Relaxed surfaces of Ca2NiWO6 (P21/c)

Miller indices refer to the conventional cell with roughly a = 5.4 Å, b = 5.5 Å, c = 9.4 Å, beta = 124.9°. A slab's termination, or an adsorbate's site, needn't be the most stable one. Unless it was free, the lattice is the bulk crystal's, which may come from another functional.

A (011) slab with OH added as an adsorbate (Ca16HNi8O49W8, net moment 1 μB), relaxed in r2SCAN+U with the first 22 atoms held:
82
Lattice="10.7759 0 0 5.3371 9.4759 0 0 0 24.019" pbc="T T F"
Ni 2.8 4.848 6.723
Ni 5.616 9.469 6.841
O 1.492 1.405 6.958
O 6.073 7.728 7.119
O 7.132 0.891 7.18
Ca 5.578 2.659 7.196
O 3.812 6.306 7.194
O 11.352 7.575 7.203
O 3.369 3.228 7.451
O 6.171 4.924 7.464
O 11.902 4.97 7.5
O 8.516 3.14 7.645
O 9.209 5.955 7.56
O 4.147 0.655 7.74
Ca 10.707 3.096 7.69
Ca 8.282 7.989 7.721
Ca 13.414 8.154 7.847
O 9.692 0.656 7.919
W 5.4 6.305 8.324
W 2.734 1.62 8.434
W 10.783 6.36 8.386
W 8.063 1.613 8.578
O 6.521 2.479 9.241
O 2.154 0.059 9.334
Ca 8.055 4.685 9.334
O 12.124 2.601 9.369
O 6.921 6.734 9.404
O 4.345 7.521 9.504
O 9.767 7.594 9.539
Ca 13.348 4.652 9.636
O 10.349 4.835 9.64
O 4.834 4.969 9.643
O 12.315 6.726 9.615
O 7.664 0.034 9.662
O 3.861 2.239 9.901
Ca 5.367 0.215 10.013
Ca 10.641 0.154 10.082
O 9.208 2.19 10.067
Ni 5.354 3.281 10.686
Ni 7.991 7.991 10.707
Ni 10.769 3.23 10.845
Ni 13.437 7.96 10.83
O 6.845 4.252 11.402
Ca 5.456 6.271 11.495
Ca 10.758 6.295 11.548
O 12.262 4.417 11.578
O 5.725 1.761 11.849
O 11.31 1.48 11.856
O 8.426 6.378 11.876
O 9.113 9.257 11.899
Ca 2.768 1.871 11.962
O 6.319 8.368 11.959
O 11.638 8.436 11.982
O 4.042 3.974 12.085
O 14.531 9.246 12.081
Ca 8.057 1.807 12.192
O 13.977 6.498 12.161
O 9.575 3.955 12.338
W 8.117 4.851 13.077
W 13.361 4.907 13.051
W 5.236 0.128 13.202
W 10.738 0.228 13.189
O 6.475 5.846 13.643
Ca 7.942 7.84 13.65
O 2.027 3.252 13.802
Ca 5.338 3.368 13.814
O 12.01 5.891 13.808
Ca 13.2 8.041 13.762
O 7.523 3.333 13.89
O 6.829 0.574 13.96
O 4.129 1.469 14.049
O 9.871 1.551 14.025
O 1.566 0.293 14.189
O 10.078 8.307 14.297
O 9.039 5.528 14.445
O 4.663 8.239 14.373
O 3.851 5.074 14.53
Ca 10.681 3.699 14.569
Ni 5.047 6.484 14.679
Ni 2.427 1.813 15.026
O 11.912 2.577 16.216
H 11.551 1.98 16.874

A (011) slab with OH added as an adsorbate (Ca16HNi8O49W8, net moment 1 μB), relaxed in r2SCAN+U with the first 22 atoms held:
82
Lattice="10.7759 0 0 5.3371 9.4759 0 0 0 24.019" pbc="T T F"
Ni 2.8 4.848 6.723
Ni 5.616 9.469 6.841
O 1.492 1.405 6.958
O 6.073 7.728 7.119
O 7.132 0.891 7.18
Ca 5.578 2.659 7.196
O 3.812 6.306 7.194
O 11.352 7.575 7.203
O 3.369 3.228 7.451
O 6.171 4.924 7.464
O 11.902 4.97 7.5
O 8.516 3.14 7.645
O 9.209 5.955 7.56
O 4.147 0.655 7.74
Ca 10.707 3.096 7.69
Ca 8.282 7.989 7.721
Ca 13.414 8.154 7.847
O 9.692 0.656 7.919
W 5.4 6.305 8.324
W 2.734 1.62 8.434
W 10.783 6.36 8.386
W 8.063 1.613 8.578
O 2.143 0.041 9.312
O 6.546 2.49 9.265
O 12.092 2.605 9.341
Ca 8.003 4.677 9.359
O 6.922 6.741 9.414
O 4.339 7.57 9.484
O 9.784 7.573 9.54
Ca 13.371 4.632 9.634
O 4.822 5.024 9.621
O 12.303 6.705 9.609
O 7.684 0.067 9.684
O 10.311 4.756 9.68
O 3.808 2.191 9.89
Ca 5.351 0.23 10.072
Ca 10.663 0.164 10.054
O 9.257 2.241 10.101
Ni 5.347 3.291 10.698
Ni 8.006 8.023 10.716
Ni 10.755 3.234 10.83
Ni 13.436 7.963 10.824
O 6.92 4.318 11.482
O 12.199 4.341 11.523
Ca 5.468 6.31 11.471
Ca 10.751 6.313 11.587
O 11.276 1.569 11.777
O 5.722 1.699 11.937
O 8.462 6.465 11.897
O 6.309 8.461 11.93
O 9.134 9.258 11.919
Ca 2.761 1.828 11.978
O 11.664 8.425 11.996
O 3.992 3.954 12.066
O 13.93 6.458 12.1
O 14.529 9.248 12.071
Ca 8.043 1.81 12.249
O 9.611 3.994 12.35
W 8.104 4.869 13.009
W 13.342 4.87 13.032
W 5.283 0.174 13.227
W 10.712 0.223 13.186
O 6.435 5.898 13.618
O 11.959 5.854 13.744
Ca 8.01 7.841 13.684
O 2.002 3.252 13.798
Ca 5.359 3.398 13.779
Ca 13.162 7.988 13.756
O 7.541 3.372 13.916
O 6.887 0.535 14.012
O 9.888 1.596 13.972
O 1.569 0.338 14.126
O 4.15 1.5 14.093
O 10.099 8.345 14.325
O 8.982 5.593 14.418
O 15.421 8.284 14.368
O 3.798 5.132 14.493
Ca 10.633 3.777 14.571
Ni 5.042 6.512 14.662
Ni 2.424 1.824 15.034
O 11.898 2.616 16.199
H 11.56 2.06 16.904

A (011) slab with O added as an adsorbate (Ca16Ni8O49W8), relaxed in r2SCAN+U with the first 22 atoms held:
81
Lattice="10.7759 0 0 5.3371 9.4759 0 0 0 24.019" pbc="T T F"
Ni 2.8 4.848 6.723
Ni 5.616 9.469 6.841
O 1.492 1.405 6.958
O 6.073 7.728 7.119
O 7.132 0.891 7.18
Ca 5.578 2.659 7.196
O 3.812 6.306 7.194
O 11.352 7.575 7.203
O 3.369 3.228 7.451
O 6.171 4.924 7.464
O 11.902 4.97 7.5
O 8.516 3.14 7.645
O 9.209 5.955 7.56
O 4.147 0.655 7.74
Ca 10.707 3.096 7.69
Ca 8.282 7.989 7.721
Ca 13.414 8.154 7.847
O 9.692 0.656 7.919
W 5.4 6.305 8.324
W 2.734 1.62 8.434
W 10.783 6.36 8.386
W 8.063 1.613 8.578
O 2.159 0.036 9.339
O 6.524 2.468 9.258
Ca 8.08 4.696 9.322
O 12.073 2.563 9.362
O 6.929 6.721 9.421
O 4.37 7.595 9.507
O 9.782 7.595 9.537
Ca 13.329 4.637 9.592
O 10.388 4.839 9.65
O 4.793 5.023 9.611
O 12.339 6.733 9.61
O 7.673 0.058 9.701
O 3.797 2.226 9.883
Ca 5.351 0.21 10.035
Ca 10.669 0.212 10.035
O 9.232 2.198 10.062
Ni 5.36 3.292 10.679
Ni 8.062 7.965 10.711
Ni 13.464 7.97 10.838
Ni 10.816 3.22 10.851
O 7.014 4.253 11.412
Ca 5.485 6.191 11.476
O 12.372 4.356 11.595
Ca 10.832 6.292 11.562
O 11.348 1.459 11.948
O 5.649 1.674 11.902
O 8.528 6.399 11.879
O 9.128 9.212 11.947
Ca 7.929 1.774 12.034
Ca 2.876 1.889 11.979
O 6.31 8.317 11.99
O 11.701 8.43 11.99
O 4.154 4.009 12.144
O 14.025 6.522 12.181
O 14.564 9.353 12.209
O 9.696 3.95 12.351
W 8.139 4.781 12.96
W 0.124 0.069 13.15
W 13.456 4.916 13.067
W 5.294 0.148 13.221
O 6.491 5.779 13.606
O 7.598 3.259 13.823
O 12.045 5.866 13.792
Ca 8.178 7.665 13.75
Ca 13.207 8.045 13.811
O 2.133 3.278 13.889
Ca 5.393 3.345 13.912
O 6.889 0.595 13.972
O 4.153 1.445 14.121
O 1.709 0.057 14.17
O 10.226 8.288 14.335
O 10.423 1.551 14.441
O 9.011 5.513 14.396
O 4.672 8.236 14.387
Ca 10.718 3.895 14.475
O 3.895 5.122 14.571
Ni 5.147 6.491 14.678
Ni 2.32 1.678 14.911
O 11.245 1.92 15.594

A (011) slab with O added as an adsorbate (Ca16Ni8O49W8, net moment 2 μB), relaxed in r2SCAN+U with the first 22 atoms held:
81
Lattice="10.7759 0 0 5.3371 9.4759 0 0 0 24.019" pbc="T T F"
Ni 2.8 4.848 6.723
Ni 5.616 9.469 6.841
O 1.492 1.405 6.958
O 6.073 7.728 7.119
O 7.132 0.891 7.18
Ca 5.578 2.659 7.196
O 3.812 6.306 7.194
O 11.352 7.575 7.203
O 3.369 3.228 7.451
O 6.171 4.924 7.464
O 11.902 4.97 7.5
O 8.516 3.14 7.645
O 9.209 5.955 7.56
O 4.147 0.655 7.74
Ca 10.707 3.096 7.69
Ca 8.282 7.989 7.721
Ca 13.414 8.154 7.847
O 9.692 0.656 7.919
W 5.4 6.305 8.324
W 2.734 1.62 8.434
W 10.783 6.36 8.386
W 8.063 1.613 8.578
O 6.52 2.48 9.248
O 2.155 0.045 9.323
O 12.092 2.59 9.344
Ca 8.057 4.69 9.32
O 6.93 6.738 9.409
O 4.367 7.59 9.503
O 9.793 7.595 9.528
Ca 13.351 4.626 9.585
O 4.811 5.033 9.645
O 12.34 6.703 9.615
O 7.666 0.033 9.675
O 10.37 4.837 9.652
Ca 5.353 0.237 9.92
O 3.814 2.219 9.894
Ca 10.674 0.19 10.062
O 9.214 2.192 10.072
Ni 8.045 8.013 10.704
Ni 10.8 3.225 10.827
Ni 5.39 3.279 10.752
Ni 13.492 7.938 10.799
O 6.987 4.326 11.422
Ca 10.784 6.236 11.547
Ca 5.541 6.311 11.469
O 12.404 4.279 11.618
O 11.368 1.53 11.841
O 5.82 1.588 11.83
O 8.489 6.456 11.887
O 9.229 9.211 11.851
Ca 2.851 1.835 11.962
O 11.772 8.299 12.016
O 6.396 8.427 12.017
O 14.052 6.471 12.148
Ca 8.109 1.834 12.219
O 14.63 9.286 12.152
O 4.168 3.937 12.288
O 9.63 3.99 12.327
W 8.081 4.868 12.977
W 5.454 0.068 13.084
W 13.463 4.908 13.063
W 10.846 0.305 13.194
O 6.467 5.856 13.642
O 11.996 5.835 13.713
Ca 8.077 7.86 13.662
O 4.311 1.57 13.811
Ca 13.385 7.997 13.807
O 7.525 3.359 13.872
O 6.999 0.491 13.955
O 1.791 0.475 14.127
O 10.053 1.648 14.084
O 2.097 3.294 14.067
Ca 5.352 3.512 14.243
O 10.1 8.485 14.347
Ca 10.658 3.911 14.361
O 9.025 5.58 14.374
O 4.848 8.381 14.463
O 3.815 5.356 14.593
Ni 5.175 6.612 14.73
Ni 2.86 1.778 14.923
O 3.863 2.694 16.051

A (011) slab with O added as an adsorbate (Ca16Ni8O49W8), relaxed in r2SCAN+U with the first 22 atoms held:
81
Lattice="10.7759 0 0 5.3371 9.4759 0 0 0 24.019" pbc="T T F"
Ni 2.8 4.848 6.723
Ni 5.616 9.469 6.841
O 1.492 1.405 6.958
O 6.073 7.728 7.119
O 7.132 0.891 7.18
Ca 5.578 2.659 7.196
O 3.812 6.306 7.194
O 11.352 7.575 7.203
O 3.369 3.228 7.451
O 6.171 4.924 7.464
O 11.902 4.97 7.5
O 8.516 3.14 7.645
O 9.209 5.955 7.56
O 4.147 0.655 7.74
Ca 10.707 3.096 7.69
Ca 8.282 7.989 7.721
Ca 13.414 8.154 7.847
O 9.692 0.656 7.919
W 5.4 6.305 8.324
W 2.734 1.62 8.434
W 10.783 6.36 8.386
W 8.063 1.613 8.578
O 6.519 2.491 9.224
O 2.154 0.055 9.324
Ca 8.062 4.686 9.321
O 12.108 2.588 9.355
O 6.921 6.735 9.401
O 4.36 7.538 9.509
O 9.769 7.58 9.53
Ca 13.328 4.638 9.613
O 12.325 6.716 9.609
O 7.687 0.032 9.655
O 10.37 4.837 9.654
O 4.813 4.98 9.668
Ca 5.373 0.206 9.929
O 3.841 2.259 9.916
Ca 10.649 0.18 10.1
O 9.208 2.199 10.064
Ni 5.37 3.272 10.724
Ni 8.004 7.997 10.696
Ni 10.771 3.224 10.842
Ni 13.462 7.957 10.822
O 6.855 4.307 11.358
Ca 5.469 6.313 11.492
O 12.356 4.28 11.614
Ca 10.762 6.279 11.552
O 5.825 1.65 11.705
O 9.164 9.226 11.825
O 11.327 1.529 11.868
O 8.407 6.387 11.863
O 11.721 8.383 11.922
Ca 2.806 1.857 11.994
O 6.351 8.42 11.998
O 13.999 6.464 12.144
O 14.585 9.276 12.117
Ca 8.079 1.827 12.203
O 4.147 3.934 12.297
O 9.504 3.951 12.323
W 8.003 4.861 13.047
W 5.362 0.122 13.083
W 13.427 4.886 13.077
W 10.782 0.29 13.228
Ca 8.025 7.899 13.619
O 11.947 5.833 13.696
O 6.46 5.932 13.657
O 4.241 1.463 13.838
O 7.341 3.361 13.83
Ca 13.254 7.992 13.772
O 6.93 0.539 13.906
O 2.094 3.292 14.033
O 9.949 1.641 14.069
O 1.645 0.397 14.199
O 10.162 8.325 14.211
Ca 10.664 3.859 14.297
Ca 5.185 3.42 14.384
O 8.987 5.489 14.417
O 15.47 8.36 14.438
O 3.771 5.337 14.607
Ni 5.104 6.613 14.732
Ni 2.765 1.748 15.053
O 3.9 2.604 16.251

A (011) slab with O added as an adsorbate (Ca16Ni8O49W8, net moment 2 μB), relaxed in r2SCAN+U with the first 22 atoms held:
81
Lattice="10.7759 0 0 5.3371 9.4759 0 0 0 24.019" pbc="T T F"
Ni 2.8 4.848 6.723
Ni 5.616 9.469 6.841
O 1.492 1.405 6.958
O 6.073 7.728 7.119
O 7.132 0.891 7.18
Ca 5.578 2.659 7.196
O 3.812 6.306 7.194
O 11.352 7.575 7.203
O 3.369 3.228 7.451
O 6.171 4.924 7.464
O 11.902 4.97 7.5
O 8.516 3.14 7.645
O 9.209 5.955 7.56
O 4.147 0.655 7.74
Ca 10.707 3.096 7.69
Ca 8.282 7.989 7.721
Ca 13.414 8.154 7.847
O 9.692 0.656 7.919
W 5.4 6.305 8.324
W 2.734 1.62 8.434
W 10.783 6.36 8.386
W 8.063 1.613 8.578
O 6.519 2.491 9.223
O 2.153 0.056 9.324
Ca 8.062 4.686 9.324
O 12.109 2.588 9.357
O 6.92 6.734 9.4
O 4.359 7.535 9.509
O 9.768 7.581 9.528
Ca 13.328 4.639 9.614
O 12.324 6.716 9.609
O 7.687 0.03 9.653
O 10.368 4.837 9.654
O 4.815 4.976 9.67
Ca 5.374 0.206 9.928
O 3.841 2.261 9.913
Ca 10.646 0.18 10.103
O 9.206 2.197 10.066
Ni 5.367 3.274 10.721
Ni 8.001 7.997 10.695
Ni 10.767 3.225 10.845
Ni 13.455 7.956 10.822
O 6.854 4.306 11.362
Ca 5.464 6.313 11.493
O 12.349 4.284 11.611
Ca 10.758 6.281 11.552
O 5.817 1.656 11.702
O 9.157 9.229 11.82
O 11.323 1.53 11.875
O 8.406 6.389 11.862
O 11.713 8.388 11.918
Ca 2.8 1.862 11.984
O 6.343 8.423 11.998
O 13.993 6.47 12.143
O 14.577 9.281 12.121
Ca 8.067 1.832 12.209
O 4.138 3.936 12.293
O 9.496 3.948 12.327
W 7.996 4.862 13.047
W 5.346 0.125 13.081
W 13.42 4.89 13.075
W 10.771 0.289 13.229
Ca 8.015 7.895 13.619
O 11.941 5.842 13.692
O 6.46 5.945 13.654
O 4.219 1.46 13.832
O 7.327 3.369 13.838
Ca 13.238 7.997 13.773
O 6.914 0.546 13.905
O 2.084 3.303 14.029
O 9.945 1.643 14.074
O 1.635 0.384 14.213
O 10.153 8.326 14.208
Ca 10.657 3.866 14.302
Ca 5.165 3.408 14.391
O 8.983 5.491 14.414
O 15.455 8.36 14.437
O 3.769 5.334 14.602
Ni 5.097 6.614 14.728
Ni 2.735 1.745 15.052
O 3.768 2.687 16.229

A (011) slab with O added as an adsorbate (Ca16Ni8O49W8), relaxed in r2SCAN+U with the first 22 atoms held:
81
Lattice="10.7759 0 0 5.3371 9.4759 0 0 0 24.019" pbc="T T F"
Ni 2.8 4.848 6.723
Ni 5.616 9.469 6.841
O 1.492 1.405 6.958
O 6.073 7.728 7.119
O 7.132 0.891 7.18
Ca 5.578 2.659 7.196
O 3.812 6.306 7.194
O 11.352 7.575 7.203
O 3.369 3.228 7.451
O 6.171 4.924 7.464
O 11.902 4.97 7.5
O 8.516 3.14 7.645
O 9.209 5.955 7.56
O 4.147 0.655 7.74
Ca 10.707 3.096 7.69
Ca 8.282 7.989 7.721
Ca 13.414 8.154 7.847
O 9.692 0.656 7.919
W 5.4 6.305 8.324
W 2.734 1.62 8.434
W 10.783 6.36 8.386
W 8.063 1.613 8.578
O 6.543 2.497 9.248
O 2.142 0.041 9.305
O 12.08 2.595 9.336
Ca 8.012 4.683 9.339
O 6.921 6.745 9.407
O 4.355 7.588 9.494
O 9.782 7.561 9.53
Ca 13.349 4.622 9.619
O 4.799 5.037 9.636
O 12.312 6.697 9.601
O 7.708 0.061 9.675
O 10.335 4.76 9.696
O 3.794 2.217 9.896
Ca 5.359 0.221 9.97
Ca 10.663 0.189 10.07
O 9.258 2.245 10.1
Ni 8.017 8.027 10.698
Ni 10.758 3.229 10.838
Ni 5.363 3.277 10.759
Ni 13.459 7.954 10.818
O 6.911 4.387 11.408
Ca 5.47 6.354 11.459
O 12.272 4.234 11.576
Ca 10.734 6.297 11.588
O 5.834 1.581 11.772
O 11.286 1.608 11.793
O 9.178 9.231 11.823
O 8.443 6.483 11.894
O 11.741 8.353 11.943
Ca 2.795 1.809 11.989
O 6.338 8.525 11.975
O 13.961 6.422 12.096
O 14.571 9.278 12.111
Ca 8.062 1.849 12.266
O 4.078 3.898 12.276
O 9.517 3.988 12.333
W 7.978 4.897 12.987
W 5.397 0.145 13.09
W 13.39 4.857 13.067
W 10.738 0.28 13.227
O 6.43 6.007 13.615
O 11.916 5.826 13.668
Ca 8.073 7.904 13.654
Ca 13.199 7.946 13.775
O 4.227 1.456 13.857
O 7.339 3.419 13.864
O 6.96 0.521 13.952
O 9.942 1.68 14.014
O 2.041 3.311 14.036
O 1.618 0.43 14.168
O 10.181 8.334 14.222
Ca 10.592 3.937 14.341
Ca 5.176 3.409 14.367
O 8.949 5.557 14.391
O 15.444 8.389 14.432
O 3.731 5.358 14.566
Ni 5.08 6.621 14.702
Ni 2.73 1.762 15.046
O 3.769 2.719 16.213

A (011) slab with O2H added as an adsorbate (Ca16HNi8O50W8), relaxed in r2SCAN+U with the first 22 atoms held:
83
Lattice="10.7759 0 0 5.3371 9.4759 0 0 0 24.019" pbc="T T F"
Ni 2.8 4.848 6.723
Ni 5.616 9.469 6.841
O 1.492 1.405 6.958
O 6.073 7.728 7.119
O 7.132 0.891 7.18
Ca 5.578 2.659 7.196
O 3.812 6.306 7.194
O 11.352 7.575 7.203
O 3.369 3.228 7.451
O 6.171 4.924 7.464
O 11.902 4.97 7.5
O 8.516 3.14 7.645
O 9.209 5.955 7.56
O 4.147 0.655 7.74
Ca 10.707 3.096 7.69
Ca 8.282 7.989 7.721
Ca 13.414 8.154 7.847
O 9.692 0.656 7.919
W 5.4 6.305 8.324
W 2.734 1.62 8.434
W 10.783 6.36 8.386
W 8.063 1.613 8.578
O 2.153 0.047 9.324
O 6.529 2.482 9.254
Ca 8.042 4.686 9.337
O 12.103 2.597 9.354
O 6.925 6.736 9.409
O 4.347 7.556 9.494
O 9.781 7.588 9.536
Ca 13.356 4.638 9.619
O 4.822 5.01 9.63
O 12.318 6.714 9.611
O 7.67 0.047 9.674
O 10.343 4.81 9.654
O 3.829 2.213 9.894
Ca 5.359 0.218 10.031
Ca 10.662 0.161 10.064
O 9.225 2.2 10.079
Ni 5.364 3.281 10.697
Ni 8.011 7.998 10.71
Ni 10.777 3.221 10.839
Ni 13.452 7.956 10.822
O 6.919 4.295 11.436
Ca 5.474 6.284 11.487
O 12.274 4.366 11.56
Ca 10.783 6.289 11.566
O 11.317 1.494 11.828
O 5.73 1.696 11.91
O 8.476 6.409 11.871
O 6.333 8.394 11.946
O 9.142 9.242 11.91
Ca 2.789 1.835 11.969
O 11.678 8.411 11.99
O 4.063 3.955 12.093
O 13.972 6.469 12.135
O 14.547 9.242 12.085
Ca 8.064 1.791 12.215
O 9.616 3.955 12.346
W 8.118 4.845 13.025
W 13.389 4.876 13.039
W 5.299 0.133 13.204
W 10.746 0.213 13.187
O 6.496 5.88 13.626
Ca 8.016 7.827 13.658
O 2.064 3.234 13.816
Ca 5.35 3.357 13.837
O 12.007 5.839 13.787
Ca 13.202 7.989 13.771
O 7.535 3.339 13.883
O 6.891 0.535 13.992
O 9.93 1.569 14.018
O 4.165 1.453 14.089
O 1.594 0.28 14.162
O 10.127 8.3 14.299
O 9.039 5.534 14.413
O 4.668 8.246 14.361
Ca 10.689 3.765 14.52
O 3.864 5.109 14.508
Ni 5.089 6.492 14.681
Ni 2.453 1.771 15.011
O 11.863 2.414 16.222
O 2.106 3.347 16.741
H 2.207 3.009 17.64

A (011) slab with O2H added as an adsorbate (Ca16HNi8O50W8, net moment 0.7 μB), relaxed in r2SCAN+U with the first 22 atoms held:
83
Lattice="10.7759 0 0 5.3371 9.4759 0 0 0 24.019" pbc="T T F"
Ni 2.8 4.848 6.723
Ni 5.616 9.469 6.841
O 1.492 1.405 6.958
O 6.073 7.728 7.119
O 7.132 0.891 7.18
Ca 5.578 2.659 7.196
O 3.812 6.306 7.194
O 11.352 7.575 7.203
O 3.369 3.228 7.451
O 6.171 4.924 7.464
O 11.902 4.97 7.5
O 8.516 3.14 7.645
O 9.209 5.955 7.56
O 4.147 0.655 7.74
Ca 10.707 3.096 7.69
Ca 8.282 7.989 7.721
Ca 13.414 8.154 7.847
O 9.692 0.656 7.919
W 5.4 6.305 8.324
W 2.734 1.62 8.434
W 10.783 6.36 8.386
W 8.063 1.613 8.578
O 6.52 2.488 9.23
O 2.15 0.052 9.321
Ca 8.063 4.689 9.319
O 12.105 2.59 9.352
O 6.92 6.735 9.401
O 4.356 7.534 9.51
O 9.773 7.591 9.529
Ca 13.33 4.635 9.623
O 10.37 4.837 9.648
O 12.325 6.716 9.613
O 7.682 0.033 9.659
O 4.816 4.98 9.664
O 3.831 2.247 9.914
Ca 5.372 0.215 9.959
Ca 10.651 0.174 10.087
O 9.21 2.197 10.063
Ni 5.367 3.279 10.715
Ni 8.009 8.013 10.697
Ni 10.78 3.223 10.833
Ni 13.452 7.956 10.828
O 6.882 4.312 11.381
Ca 5.46 6.31 11.487
O 12.342 4.291 11.622
Ca 10.779 6.281 11.551
O 5.808 1.684 11.755
O 11.329 1.515 11.857
O 8.433 6.418 11.85
O 11.704 8.398 11.943
O 9.161 9.25 11.856
Ca 2.802 1.865 12.009
O 6.346 8.405 11.986
O 14.581 9.267 12.109
Ca 8.084 1.82 12.192
O 13.988 6.466 12.158
O 4.12 3.934 12.253
O 9.553 3.98 12.3
W 8.041 4.873 13.002
W 5.34 0.145 13.123
W 13.417 4.88 13.091
W 10.778 0.273 13.208
O 6.455 5.887 13.638
Ca 8.031 7.873 13.633
O 11.958 5.84 13.727
O 7.465 3.357 13.84
Ca 13.234 8.002 13.772
O 6.928 0.556 13.912
O 4.241 1.489 13.918
O 2.078 3.282 14.03
O 9.966 1.631 14.061
O 1.643 0.361 14.173
Ca 5.296 3.436 14.192
O 10.156 8.345 14.249
Ca 10.648 3.863 14.305
O 9 5.547 14.378
O 15.464 8.341 14.427
O 3.806 5.28 14.589
Ni 5.101 6.595 14.707
Ni 2.693 1.718 15.066
O 4.82 2.784 16.492
O 3.429 2.399 16.661
H 5.011 3.134 17.369

A (011) slab with O2H added as an adsorbate (Ca16HNi8O50W8, net moment 1 μB), relaxed in r2SCAN+U with the first 22 atoms held:
83
Lattice="10.7759 0 0 5.3371 9.4759 0 0 0 24.019" pbc="T T F"
Ni 2.8 4.848 6.723
Ni 5.616 9.469 6.841
O 1.492 1.405 6.958
O 6.073 7.728 7.119
O 7.132 0.891 7.18
Ca 5.578 2.659 7.196
O 3.812 6.306 7.194
O 11.352 7.575 7.203
O 3.369 3.228 7.451
O 6.171 4.924 7.464
O 11.902 4.97 7.5
O 8.516 3.14 7.645
O 9.209 5.955 7.56
O 4.147 0.655 7.74
Ca 10.707 3.096 7.69
Ca 8.282 7.989 7.721
Ca 13.414 8.154 7.847
O 9.692 0.656 7.919
W 5.4 6.305 8.324
W 2.734 1.62 8.434
W 10.783 6.36 8.386
W 8.063 1.613 8.578
O 6.522 2.481 9.249
O 2.15 0.042 9.322
Ca 8.062 4.69 9.329
O 12.092 2.589 9.354
O 6.929 6.733 9.415
O 4.361 7.582 9.509
O 9.795 7.603 9.532
Ca 13.344 4.624 9.619
O 10.372 4.837 9.648
O 4.805 5.03 9.632
O 12.338 6.705 9.626
O 7.661 0.035 9.675
O 3.81 2.204 9.893
Ca 5.359 0.243 9.972
Ca 10.673 0.184 10.048
O 9.211 2.194 10.072
Ni 5.37 3.287 10.698
Ni 8.034 8.027 10.711
Ni 10.798 3.217 10.828
Ni 13.478 7.944 10.816
O 6.966 4.304 11.465
Ca 5.508 6.303 11.466
Ca 10.804 6.255 11.547
O 12.347 4.309 11.642
O 11.339 1.49 11.851
O 5.792 1.658 11.893
O 8.505 6.467 11.871
O 9.186 9.259 11.903
Ca 2.816 1.853 11.965
O 6.37 8.4 12
O 11.718 8.358 12.028
O 14.578 9.256 12.116
Ca 8.099 1.825 12.196
O 4.09 3.933 12.158
O 14.024 6.464 12.199
O 9.66 4.015 12.302
W 8.126 4.887 12.967
W 5.397 0.127 13.14
W 13.442 4.876 13.09
W 10.778 0.233 13.177
O 6.485 5.845 13.621
Ca 8.074 7.838 13.689
O 12.034 5.835 13.803
Ca 13.277 7.997 13.81
Ca 5.468 3.437 13.852
O 7.657 3.361 13.894
O 6.962 0.535 13.982
O 4.255 1.569 14.006
O 2.064 3.233 14.019
O 10.011 1.586 14.072
O 1.678 0.348 14.167
Ca 10.627 3.84 14.367
O 9.052 5.614 14.362
O 4.745 8.278 14.404
O 10.111 8.458 14.364
O 3.902 5.122 14.569
Ni 5.128 6.518 14.702
Ni 2.679 1.68 14.949
O 2.594 1.966 16.746
O 2.874 0.67 17.269
H 3.803 0.756 17.536

A (011) slab with O2H added as an adsorbate (Ca16HNi8O50W8, net moment 1 μB), relaxed in r2SCAN+U with the first 22 atoms held:
83
Lattice="10.7759 0 0 5.3371 9.4759 0 0 0 24.019" pbc="T T F"
Ni 2.8 4.848 6.723
Ni 5.616 9.469 6.841
O 1.492 1.405 6.958
O 6.073 7.728 7.119
O 7.132 0.891 7.18
Ca 5.578 2.659 7.196
O 3.812 6.306 7.194
O 11.352 7.575 7.203
O 3.369 3.228 7.451
O 6.171 4.924 7.464
O 11.902 4.97 7.5
O 8.516 3.14 7.645
O 9.209 5.955 7.56
O 4.147 0.655 7.74
Ca 10.707 3.096 7.69
Ca 8.282 7.989 7.721
Ca 13.414 8.154 7.847
O 9.692 0.656 7.919
W 5.4 6.305 8.324
W 2.734 1.62 8.434
W 10.783 6.36 8.386
W 8.063 1.613 8.578
O 6.521 2.478 9.246
O 2.146 0.04 9.32
Ca 8.065 4.689 9.327
O 12.087 2.585 9.358
O 6.93 6.729 9.413
O 4.364 7.583 9.508
O 9.794 7.605 9.531
Ca 13.338 4.622 9.619
O 4.8 5.028 9.626
O 12.338 6.708 9.626
O 7.664 0.038 9.675
O 10.374 4.84 9.651
O 3.806 2.205 9.894
Ca 5.36 0.244 9.987
Ca 10.667 0.192 10.047
O 9.211 2.195 10.075
Ni 5.369 3.288 10.689
Ni 8.038 8.017 10.702
Ni 10.796 3.221 10.839
Ni 13.479 7.952 10.819
O 6.973 4.297 11.452
Ca 5.509 6.285 11.46
O 12.344 4.323 11.645
Ca 10.803 6.272 11.551
O 11.328 1.486 11.879
O 5.774 1.673 11.899
O 8.507 6.456 11.859
O 9.165 9.258 11.898
Ca 2.815 1.864 11.981
O 6.359 8.383 11.994
O 11.711 8.384 12.018
O 4.096 3.952 12.142
O 14.578 9.251 12.116
Ca 8.094 1.81 12.199
O 14.034 6.479 12.197
O 9.664 4.008 12.321
W 8.118 4.871 12.96
W 5.36 0.136 13.15
W 13.455 4.897 13.08
W 10.809 0.189 13.172
O 6.476 5.835 13.602
Ca 8.089 7.806 13.687
Ca 5.454 3.382 13.836
O 12.05 5.862 13.805
Ca 13.255 8.019 13.809
O 7.645 3.353 13.889
O 6.93 0.556 13.983
O 4.196 1.53 14.018
O 2.061 3.25 13.982
O 10.011 1.535 14.122
O 1.669 0.282 14.178
O 10.131 8.41 14.342
Ca 10.65 3.942 14.416
O 9.027 5.626 14.357
O 4.723 8.251 14.404
O 3.904 5.082 14.572
Ni 5.117 6.492 14.691
Ni 2.596 1.73 14.966
H 10.563 1.645 15.643
O 10.957 2.316 16.3
O 1.511 2 16.455
